Relaxed surfaces of Dy2O3 (P-3m1)

Miller indices refer to the conventional cell with roughly a = 3.7 Å, c = 5.8 Å. A slab's termination, or an adsorbate's site, needn't be the most stable one. Unless it was free, the lattice is the bulk crystal's, which may come from another functional.

A (01-11) slab (12 Dy and 18 O atoms), relaxed in r2SCAN:
30
Lattice="3.6561 0 0 -1.8281 6.615 0 0 0 30.978" pbc="T T F"
O 1.828 3.695 7.669
Dy 0 4.717 8.321
O 0 0.103 8.665
Dy 1.828 1.756 8.832
O 0 2.807 9.453
O 0 5.264 10.443
Dy 1.828 6.332 11.047
O 1.828 1.509 11.252
Dy 0 3.277 11.575
O 1.828 4.311 12.207
O 0 0.234 13.209
Dy 1.828 1.256 13.869
O 0 3.031 14.125
Dy 1.828 4.816 14.336
O 0 5.862 14.961
O 1.828 1.715 16.017
Dy 0 2.762 16.642
O 1.828 4.547 16.853
Dy 0 6.322 17.109
O 0 0.728 17.769
O 0 3.267 18.771
Dy 1.828 4.3 19.403
O 0 6.069 19.726
Dy 0 1.246 19.931
O 1.828 2.314 20.535
O 1.828 4.77 21.525
Dy 0 5.822 22.146
O 0 0.859 22.313
Dy 1.828 2.861 22.657
O 0 3.883 23.308

A (0001) slab (6 Dy and 9 O atoms), relaxed in r2SCAN:
15
Lattice="3.6561 0 0 -1.8281 3.1663 0 0 0 31.0691" pbc="T T F"
O 0 2.111 7.637
Dy 1.828 1.055 8.275
O 0 0 9.735
Dy 0 2.111 11.175
O 1.828 1.055 11.785
O 0 2.111 13.479
Dy 1.828 1.055 14.088
O 0 0 15.535
Dy 0 2.111 16.981
O 1.828 1.055 17.59
O 0 2.111 19.284
Dy 1.828 1.055 19.894
O 0 0 21.335
Dy 0 2.111 22.794
O 1.828 1.055 23.432

A (10-10) slab (20 Dy and 30 O atoms), relaxed in r2SCAN:
50
Lattice="3.6561 0 0 0 11.616 0 0 0 31.1714" pbc="T T F"
O 0 0.038 8.258
O 1.828 4.776 8.6
O 1.828 9.122 8.633
Dy 1.828 1.091 8.845
Dy 1.828 6.957 8.876
Dy 0 9.88 9.503
O 0 2.287 9.702
O 0 7.349 9.78
Dy 0 4.415 9.868
O 1.828 0.079 10.795
O 1.828 5.789 11.134
O 0 9.472 11.719
Dy 0 1.464 11.84
O 0 3.735 11.951
Dy 0 7.185 12.023
Dy 1.828 10.142 12.844
O 1.828 2.043 12.932
Dy 1.828 4.345 12.997
O 1.828 7.893 13.014
O 0 11.573 13.884
O 0 5.824 14.06
Dy 1.828 1.431 15.022
O 1.828 9.571 15.012
O 1.828 3.763 15.116
Dy 1.828 7.268 15.116
O 0 2.045 16.055
Dy 0 4.377 16.149
Dy 0 10.156 16.056
O 0 7.853 16.16
O 1.828 11.6 17.112
O 1.828 5.851 17.287
Dy 0 1.463 18.175
O 0 3.765 18.239
O 0 9.531 18.158
Dy 0 7.282 18.328
Dy 1.828 10.239 19.148
O 1.828 2.073 19.221
Dy 1.828 4.344 19.331
O 1.828 7.953 19.452
O 0 0.019 20.038
O 0 5.729 20.376
Dy 1.828 1.393 21.303
O 1.828 10.075 21.392
O 1.828 3.521 21.469
Dy 1.828 7.544 21.668
Dy 0 4.717 22.326
Dy 0 10.467 22.296
O 0 8.302 22.538
O 0 1.032 22.571
O 1.828 5.77 22.914

A (12-33) slab (22 Dy and 33 O atoms), relaxed in r2SCAN:
55
Lattice="6.8629 0 0 0.9739 9.624 0 0 0 26.7501" pbc="T T F"
O 4.053 7.578 7.58
Dy 4.833 5.628 7.74
O 6.717 6.677 8.427
O 4.059 1.141 8.712
O 2.913 5.425 8.682
Dy 5.54 8.654 8.825
Dy 2.148 7.451 8.881
O 5.271 4.33 9.426
O 0.007 0.078 9.473
Dy 5.673 2.173 9.818
Dy 2.226 1.233 10.035
O 3.614 8.686 10.009
O 1.08 3.197 10.457
Dy 3.121 4.546 10.663
Dy 6.6 5.632 10.663
O 6.007 7.788 10.824
O 3.79 2.48 10.981
O 1.873 6.677 11.088
O 4.588 5.737 11.817
Dy 7.541 9.005 11.756
O 6.067 1.487 11.851
Dy 4.119 7.888 11.974
O 1.974 0.635 12.358
O 7.031 4.84 12.671
Dy 0.767 2.733 12.847
Dy 4.142 1.755 13.007
O 5.535 9.19 13.074
O 2.922 3.871 13.375
Dy 1.701 5.987 13.743
O 1.282 8.176 13.676
Dy 5.076 5.009 13.903
O 5.675 2.903 14.079
O 3.87 7.107 14.392
Dy 2.698 9.478 14.776
O 1.255 2.005 14.933
O 6.639 6.256 14.9
Dy 6.139 8.361 14.994
O 3.97 1.065 15.662
O 2.053 5.262 15.769
O 7.673 9.578 15.926
Dy 6.106 2.11 16.087
Dy 2.722 3.197 16.087
O 4.763 4.545 16.293
Dy 3.617 6.509 16.715
O 3.203 8.68 16.741
Dy 7.033 5.569 16.933
O 0.572 3.412 17.324
O 5.836 7.665 17.277
Dy 3.695 0.291 17.869
Dy 1.277 8.713 17.925
O 1.784 6.602 18.038
O 2.93 2.317 18.068
O 5.989 1.066 18.323
Dy 1.01 2.114 19.01
O 1.79 0.165 19.17

A (01-12) slab (24 Dy and 36 O atoms), relaxed in r2SCAN:
60
Lattice="7.3122 0 0 0 8.5927 0 0 0 28.181" pbc="T T F"
O 0 5.113 7.782
O 3.656 5.586 7.796
O 0 7.983 7.919
Dy 1.659 6.518 8.077
Dy 5.653 6.518 8.077
Dy 3.656 4.107 9.535
Dy 0 3.92 9.594
O 1.769 5.214 9.819
O 5.543 5.214 9.819
O 1.977 7.928 9.815
O 5.335 7.928 9.815
Dy 0 0.405 9.917
O 1.952 2.425 9.892
O 5.361 2.425 9.892
Dy 3.656 0.668 10.285
Dy 1.845 6.436 11.609
Dy 5.467 6.436 11.609
O 0 7.596 11.718
O 0 1.67 11.916
O 0 4.604 11.941
O 3.656 4.701 11.909
O 3.656 7.64 11.961
O 3.656 1.739 12.15
Dy 1.782 2.89 12.304
Dy 5.531 2.89 12.304
Dy 0 0.137 13.644
Dy 3.656 0.203 13.803
O 1.792 1.342 14.009
O 5.52 1.342 14.009
O 1.726 7 14.09
O 5.587 7 14.09
O 1.792 4.066 14.172
O 5.52 4.066 14.172
Dy 3.656 5.205 14.378
Dy 0 5.271 14.537
Dy 1.782 2.518 15.877
Dy 5.531 2.518 15.877
O 3.656 3.669 16.031
O 0 0.804 16.24
O 3.656 6.361 16.22
O 3.656 0.707 16.272
O 0 3.738 16.265
O 0 6.405 16.463
Dy 1.845 7.565 16.572
Dy 5.467 7.565 16.572
Dy 3.656 4.74 17.896
O 1.952 2.983 18.289
O 5.361 2.983 18.289
Dy 0 5.003 18.264
O 1.769 0.194 18.362
O 5.543 0.194 18.362
O 1.977 6.073 18.366
O 5.335 6.073 18.366
Dy 3.656 1.301 18.646
Dy 0 1.488 18.587
Dy 1.659 7.483 20.104
Dy 5.653 7.483 20.104
O 0 6.018 20.262
O 0 0.295 20.399
O 3.656 8.415 20.385

A (12-33) slab (22 Dy and 33 O atoms), relaxed in r2SCAN:
55
Lattice="6.8629 0 0 0.9739 9.624 0 0 0 26.3627" pbc="T T F"
O 1.745 5.58 8.079
O 5.152 4.196 8.152
O 0.131 0.263 8.339
Dy 1.766 7.701 8.252
O 3.701 8.669 8.498
Dy 5.855 2.141 8.652
Dy 2.1 1.073 8.966
O 0.957 3.068 9.247
Dy 3.255 4.441 9.203
Dy 6.669 5.325 9.26
O 6.544 7.551 9.398
O 3.804 2.285 9.506
O 2.217 7.28 10.386
Dy 4.384 7.852 10.421
O 4.587 5.648 10.475
O 6.051 1.521 10.685
Dy 7.577 9.018 10.79
O 1.967 0.644 11.069
O 7.152 4.918 11.345
Dy 0.76 2.782 11.626
Dy 4.119 1.693 11.772
O 5.588 9.118 11.772
O 2.924 3.777 12.241
Dy 1.785 6.173 12.493
Dy 5.088 5.093 12.558
O 5.653 3.018 12.774
O 1.151 8.279 12.772
O 3.895 7.245 13.181
O 1.164 1.848 13.589
O 6.639 6.211 13.591
Dy 2.702 9.397 13.805
Dy 6.006 8.317 13.87
O 3.893 1.089 14.121
Dy 2.698 3.173 14.591
O 2.203 5.372 14.591
Dy 6.057 2.084 14.736
O 7.501 9.572 15.017
O 4.85 4.221 15.293
Dy 7.077 5.472 15.573
O 0.767 3.345 15.678
Dy 3.407 6.638 15.941
O 3.204 8.842 15.887
O 5.574 7.21 15.977
O 3.013 2.581 16.857
O 1.247 6.938 16.964
O 5.86 1.798 17.116
Dy 1.122 9.165 17.103
Dy 3.562 0.425 17.16
Dy 4.717 3.793 17.397
Dy 0.962 2.724 17.71
O 4.09 5.821 17.865
O 6.686 4.602 18.024
Dy 6.025 6.789 18.11
O 1.665 0.67 18.21
O 6.046 8.91 18.283

A (11-22) slab (14 Dy and 21 O atoms), relaxed in r2SCAN:
35
Lattice="6.3326 0 0 0 6.8629 0 0 0 26.1746" pbc="T T F"
Dy 2.626 1.039 7.828
O 4.595 1.736 7.934
O 2.296 2.96 8.724
O 3.513 5.972 8.655
Dy 4.292 3.667 9.239
Dy 5.368 0.168 9.392
O 1.182 0.647 9.378
O 6.203 4.836 10.111
O 5.343 2.144 10.476
Dy 1.132 2.749 10.567
Dy 2.201 6.109 10.744
O 4.255 6.688 11.226
O 3.208 3.96 11.348
O 2.13 1.315 11.937
Dy 4.275 1.752 12.338
Dy 5.312 5.111 12.365
O 1.073 5.697 12.576
O 0 2.967 13.087
O 5.26 0.238 13.599
Dy 1.021 0.824 13.809
Dy 2.058 4.183 13.836
O 4.202 4.62 14.237
O 3.125 1.975 14.826
O 2.078 6.11 14.948
Dy 4.132 6.689 15.43
Dy 5.201 3.186 15.608
O 0.99 3.791 15.698
O 0.129 1.099 16.064
O 5.15 5.288 16.796
Dy 0.965 5.767 16.783
Dy 2.041 2.268 16.936
O 4.036 2.975 17.45
O 2.82 6.826 17.519
O 1.737 4.199 18.241
Dy 3.707 4.896 18.347
